Relaxed surfaces of NiP (Pbca)

Miller indices refer to the conventional cell with roughly a = 6.0 Å, b = 4.8 Å, c = 6.8 Å. A slab's termination, or an adsorbate's site, needn't be the most stable one. Unless it was free, the lattice is the bulk crystal's, which may come from another functional.

A (001) slab with H added as an adsorbate (HNi32P32), relaxed in RPBE with the first 32 atoms held:
65
Lattice="4.9314 6.0934 0 -4.9314 6.0934 0 0 0 26.0041" pbc="T T F"
P -1.614 2.799 5.705
P -4.08 6.341 5.705
P 0.851 6.341 5.705
P -1.614 8.893 5.705
Ni 0.061 4.258 6.096
Ni -2.404 4.882 6.096
Ni 2.527 4.882 6.096
Ni 0.061 10.351 6.096
Ni -0.088 1.889 7.152
Ni -2.554 7.251 7.152
Ni 2.378 7.251 7.152
Ni -0.088 7.982 7.152
P 1.645 3.305 7.349
P -0.821 5.835 7.349
P 4.111 5.835 7.349
P 1.645 9.399 7.349
P -0.849 2.708 9.204
P -3.314 6.432 9.204
P 1.617 6.432 9.204
P -0.849 8.801 9.204
Ni -2.549 4.215 9.329
Ni 2.382 4.215 9.329
Ni -0.084 4.925 9.329
Ni -0.084 11.019 9.329
Ni 0.079 1.178 10.7
Ni 0.079 7.271 10.7
Ni -2.386 7.962 10.7
Ni 2.545 7.962 10.7
P 0.849 3.384 10.808
P -1.617 5.756 10.808
P 3.315 5.756 10.808
P 0.849 9.477 10.808
P -1.624 2.707 12.707
P -4.09 6.427 12.698
P 0.854 6.435 12.703
P -1.622 8.814 12.691
Ni 0.077 4.229 12.802
Ni -2.388 4.916 12.8
Ni 2.544 4.924 12.808
Ni 0.076 10.323 12.807
Ni -0.091 1.877 14.191
Ni -2.553 7.259 14.162
Ni 2.379 7.256 14.209
Ni -0.088 7.977 14.172
P 1.615 3.38 14.287
P 4.082 5.742 14.318
P -0.854 5.76 14.296
P 1.615 9.48 14.295
P -0.851 2.82 16.149
P -3.287 6.358 16.14
P -0.838 8.895 16.15
P 1.53 6.373 16.157
Ni 2.352 4.244 16.314
Ni -2.588 4.214 16.36
Ni -0.145 4.951 16.38
Ni -0.089 11.03 16.394
Ni 0.055 1.249 17.398
Ni 2.488 7.937 17.383
Ni -2.434 7.954 17.392
Ni 0.011 7.324 17.452
P 3.325 5.874 17.724
P 0.835 3.323 17.791
P -1.668 5.872 17.831
P 0.825 9.395 17.828
H 3.03 5.421 19.049

A (001) slab with H added as an adsorbate (HNi32P32), relaxed in RPBE with the first 32 atoms held:
65
Lattice="4.9314 6.0934 0 -4.9314 6.0934 0 0 0 26.0041" pbc="T T F"
P -1.614 2.799 5.705
P -4.08 6.341 5.705
P 0.851 6.341 5.705
P -1.614 8.893 5.705
Ni 0.061 4.258 6.096
Ni -2.404 4.882 6.096
Ni 2.527 4.882 6.096
Ni 0.061 10.351 6.096
Ni -0.088 1.889 7.152
Ni -2.554 7.251 7.152
Ni 2.378 7.251 7.152
Ni -0.088 7.982 7.152
P 1.645 3.305 7.349
P -0.821 5.835 7.349
P 4.111 5.835 7.349
P 1.645 9.399 7.349
P -0.849 2.708 9.204
P -3.314 6.432 9.204
P 1.617 6.432 9.204
P -0.849 8.801 9.204
Ni -2.549 4.215 9.329
Ni 2.382 4.215 9.329
Ni -0.084 4.925 9.329
Ni -0.084 11.019 9.329
Ni 0.079 1.178 10.7
Ni 0.079 7.271 10.7
Ni -2.386 7.962 10.7
Ni 2.545 7.962 10.7
P 0.849 3.384 10.808
P -1.617 5.756 10.808
P 3.315 5.756 10.808
P 0.849 9.477 10.808
P -1.611 2.701 12.702
P -4.087 6.422 12.691
P 0.855 6.428 12.692
P -1.611 8.802 12.693
Ni 0.088 4.21 12.814
Ni -2.385 4.906 12.799
Ni 2.551 4.908 12.817
Ni 0.084 10.308 12.812
Ni -0.077 1.869 14.179
Ni -2.556 7.258 14.173
Ni 2.389 7.251 14.186
Ni -0.087 7.971 14.18
P 1.623 3.381 14.315
P 4.095 5.747 14.307
P -0.85 5.765 14.264
P 1.622 9.469 14.309
P -3.295 6.32 16.123
P -0.805 2.751 16.18
P 1.664 6.319 16.151
P -0.837 8.831 16.187
Ni -0.074 4.917 16.252
Ni -2.556 4.175 16.38
Ni 2.388 4.156 16.402
Ni -0.087 10.995 16.354
Ni 0.068 7.252 17.413
Ni 2.545 7.884 17.418
Ni 0.094 1.171 17.546
Ni -2.453 7.844 17.53
P 0.801 3.34 17.801
P -1.544 5.755 17.765
P 3.323 5.802 17.827
P 0.851 9.337 17.807
H -3.534 7.102 18.521

A (001) slab with S added as an adsorbate (Ni32P32S), relaxed in RPBE with the first 32 atoms held:
65
Lattice="4.9314 6.0934 0 -4.9314 6.0934 0 0 0 26.0041" pbc="T T F"
P -1.614 2.799 5.705
P -4.08 6.341 5.705
P 0.851 6.341 5.705
P -1.614 8.893 5.705
Ni 0.061 4.258 6.096
Ni -2.404 4.882 6.096
Ni 2.527 4.882 6.096
Ni 0.061 10.351 6.096
Ni -0.088 1.889 7.152
Ni -2.554 7.251 7.152
Ni 2.378 7.251 7.152
Ni -0.088 7.982 7.152
P 1.645 3.305 7.349
P -0.821 5.835 7.349
P 4.111 5.835 7.349
P 1.645 9.399 7.349
P -0.849 2.708 9.204
P -3.314 6.432 9.204
P 1.617 6.432 9.204
P -0.849 8.801 9.204
Ni -2.549 4.215 9.329
Ni 2.382 4.215 9.329
Ni -0.084 4.925 9.329
Ni -0.084 11.019 9.329
Ni 0.079 1.178 10.7
Ni 0.079 7.271 10.7
Ni -2.386 7.962 10.7
Ni 2.545 7.962 10.7
P 0.849 3.384 10.808
P -1.617 5.756 10.808
P 3.315 5.756 10.808
P 0.849 9.477 10.808
P -1.616 2.705 12.705
P -4.089 6.428 12.688
P 0.845 6.417 12.697
P -1.612 8.812 12.687
Ni 0.082 4.214 12.831
Ni -2.389 4.911 12.796
Ni 2.552 4.916 12.813
Ni 0.086 10.312 12.811
Ni -0.076 1.87 14.186
Ni 2.382 7.25 14.178
Ni -2.553 7.26 14.153
Ni -0.088 7.965 14.172
P 1.621 3.378 14.302
P -0.859 5.744 14.307
P 4.09 5.757 14.303
P 1.629 9.464 14.298
P -3.373 6.392 16.09
P -0.854 8.857 16.143
P -0.785 2.722 16.224
P 1.641 6.347 16.151
Ni -0.096 4.928 16.329
Ni -0.116 11.013 16.341
Ni -2.565 4.19 16.361
Ni 2.357 4.192 16.372
Ni 0.03 7.289 17.436
Ni 2.528 7.89 17.437
Ni -2.416 7.978 17.516
Ni 0.129 1.15 17.678
P -1.684 5.834 17.71
P 0.806 3.344 17.839
P 3.307 5.813 17.834
P 0.834 9.36 17.78
S -3.066 6.607 19.213

A (001) slab with S added as an adsorbate (Ni32P32S), relaxed in RPBE with the first 32 atoms held:
65
Lattice="4.9314 6.0934 0 -4.9314 6.0934 0 0 0 26.0041" pbc="T T F"
P -1.614 2.799 5.705
P -4.08 6.341 5.705
P 0.851 6.341 5.705
P -1.614 8.893 5.705
Ni 0.061 4.258 6.096
Ni -2.404 4.882 6.096
Ni 2.527 4.882 6.096
Ni 0.061 10.351 6.096
Ni -0.088 1.889 7.152
Ni -2.554 7.251 7.152
Ni 2.378 7.251 7.152
Ni -0.088 7.982 7.152
P 1.645 3.305 7.349
P -0.821 5.835 7.349
P 4.111 5.835 7.349
P 1.645 9.399 7.349
P -0.849 2.708 9.204
P -3.314 6.432 9.204
P 1.617 6.432 9.204
P -0.849 8.801 9.204
Ni -2.549 4.215 9.329
Ni 2.382 4.215 9.329
Ni -0.084 4.925 9.329
Ni -0.084 11.019 9.329
Ni 0.079 1.178 10.7
Ni 0.079 7.271 10.7
Ni -2.386 7.962 10.7
Ni 2.545 7.962 10.7
P 0.849 3.384 10.808
P -1.617 5.756 10.808
P 3.315 5.756 10.808
P 0.849 9.477 10.808
P -1.618 2.719 12.7
P -4.088 6.434 12.703
P 0.849 6.421 12.686
P -1.615 8.796 12.697
Ni 0.077 4.228 12.807
Ni -2.39 4.919 12.803
Ni 2.544 4.905 12.8
Ni 0.085 10.302 12.818
Ni -0.089 1.893 14.183
Ni -2.552 7.268 14.193
Ni 2.377 7.254 14.157
Ni -0.081 7.95 14.186
P 1.61 3.391 14.3
P -0.859 5.742 14.301
P 4.086 5.759 14.278
P 1.627 9.472 14.309
P 1.562 6.419 16.13
P -0.872 8.859 16.133
P -0.821 2.768 16.202
P -3.32 6.372 16.164
Ni -0.085 11.007 16.305
Ni -2.571 4.189 16.38
Ni 2.325 4.191 16.367
Ni -0.125 4.946 16.357
Ni 0.002 7.32 17.423
Ni -2.443 7.94 17.438
Ni 0.045 1.182 17.536
Ni 2.499 7.941 17.54
P 3.317 5.773 17.636
P 0.826 3.318 17.844
P -1.664 5.848 17.806
P 0.821 9.395 17.817
S 3.415 6.858 19.411

A (001) slab with S added as an adsorbate (Ni32P32S), relaxed in RPBE with the first 32 atoms held:
65
Lattice="4.9314 6.0934 0 -4.9314 6.0934 0 0 0 26.0041" pbc="T T F"
P -1.614 2.799 5.705
P -4.08 6.341 5.705
P 0.851 6.341 5.705
P -1.614 8.893 5.705
Ni 0.061 4.258 6.096
Ni -2.404 4.882 6.096
Ni 2.527 4.882 6.096
Ni 0.061 10.351 6.096
Ni -0.088 1.889 7.152
Ni -2.554 7.251 7.152
Ni 2.378 7.251 7.152
Ni -0.088 7.982 7.152
P 1.645 3.305 7.349
P -0.821 5.835 7.349
P 4.111 5.835 7.349
P 1.645 9.399 7.349
P -0.849 2.708 9.204
P -3.314 6.432 9.204
P 1.617 6.432 9.204
P -0.849 8.801 9.204
Ni -2.549 4.215 9.329
Ni 2.382 4.215 9.329
Ni -0.084 4.925 9.329
Ni -0.084 11.019 9.329
Ni 0.079 1.178 10.7
Ni 0.079 7.271 10.7
Ni -2.386 7.962 10.7
Ni 2.545 7.962 10.7
P 0.849 3.384 10.808
P -1.617 5.756 10.808
P 3.315 5.756 10.808
P 0.849 9.477 10.808
P -1.607 2.719 12.699
P -4.074 6.425 12.687
P 0.852 6.425 12.694
P -1.601 8.787 12.7
Ni 0.09 4.214 12.806
Ni -2.378 4.904 12.825
Ni 2.542 4.897 12.782
Ni 0.094 10.29 12.826
Ni -0.084 1.887 14.181
P 4.07 5.778 14.223
Ni -2.527 7.248 14.175
Ni 2.373 7.263 14.189
Ni -0.065 7.957 14.211
P 1.631 3.375 14.307
P -0.822 5.742 14.291
P 1.618 9.503 14.362
P -3.255 6.305 16.131
P 1.539 6.357 16.122
P -0.92 8.813 16.14
Ni -0.054 10.933 16.107
P -0.844 2.741 16.178
Ni 2.365 4.22 16.389
Ni -0.126 4.916 16.358
Ni -2.558 4.153 16.478
Ni 0.065 1.124 17.358
Ni -2.445 7.898 17.439
Ni 0.023 7.284 17.454
Ni 2.537 7.781 17.494
P 0.808 3.243 17.797
P 3.508 5.636 17.814
P -1.644 5.824 17.835
P 0.807 9.361 17.803
S -0.263 10.49 19.297
